Relaxed crystal structures

LiSr2Rh (Fm-3m), relaxed in r2SCAN:
{"group": "Fm-3m", "cell": {"a": 7.546}, "sites": [["Sr", "8c", 0.25, 0.25, 0.25], ["Rh", "4a", 0, 0, 0], ["Li", "4b", 0.5, 0.5, 0.5]]}

Sr2RhAg (Fm-3m), relaxed in r2SCAN:
{"group": "Fm-3m", "cell": {"a": 7.46}, "sites": [["Sr", "8c", 0.25, 0.25, 0.25], ["Rh", "4a", 0, 0, 0], ["Ag", "4b", 0.5, 0.5, 0.5]]}

LaRh (Fm-3m), relaxed in r2SCAN:
{"group": "Fm-3m", "cell": {"a": 5.824}, "sites": [["La", "4b", 0.5, 0.5, 0.5], ["Rh", "4a", 0, 0, 0]]}

AcRh (Fm-3m), relaxed in r2SCAN:
{"group": "Fm-3m", "cell": {"a": 6}, "sites": [["Ac", "4b", 0.5, 0.5, 0.5], ["Rh", "4a", 0, 0, 0]]}

LiBa2Rh (Fm-3m), relaxed in r2SCANh:
{"group": "Fm-3m", "cell": {"a": 7.839}, "sites": [["Ba", "8c", 0.25, 0.25, 0.25], ["Rh", "4a", 0, 0, 0], ["Li", "4b", 0.5, 0.5, 0.5]]}

Li2LaRh (Fm-3m), relaxed in r2SCANh:
{"group": "Fm-3m", "cell": {"a": 6.584}, "sites": [["Li", "8c", 0.25, 0.25, 0.25], ["Rh", "4a", 0, 0, 0], ["La", "4b", 0.5, 0.5, 0.5]]}

K3Rh (Fm-3m), relaxed in r2SCANh:
{"group": "Fm-3m", "cell": {"a": 7.995}, "sites": [["K", "8c", 0.25, 0.25, 0.25], ["Rh", "4a", 0, 0, 0], ["K", "4b", 0.5, 0.5, 0.5]]}

Rb3Rh (Fm-3m), relaxed in r2SCANh:
{"group": "Fm-3m", "cell": {"a": 8.317}, "sites": [["Rb", "8c", 0.25, 0.25, 0.25], ["Rh", "4a", 0, 0, 0], ["Rb", "4b", 0.5, 0.5, 0.5]]}

CsRb2Rh (Fm-3m), relaxed in r2SCAN:
{"group": "Fm-3m", "cell": {"a": 8.428}, "sites": [["Rb", "8c", 0.25, 0.25, 0.25], ["Rh", "4a", 0, 0, 0], ["Cs", "4b", 0.5, 0.5, 0.5]]}
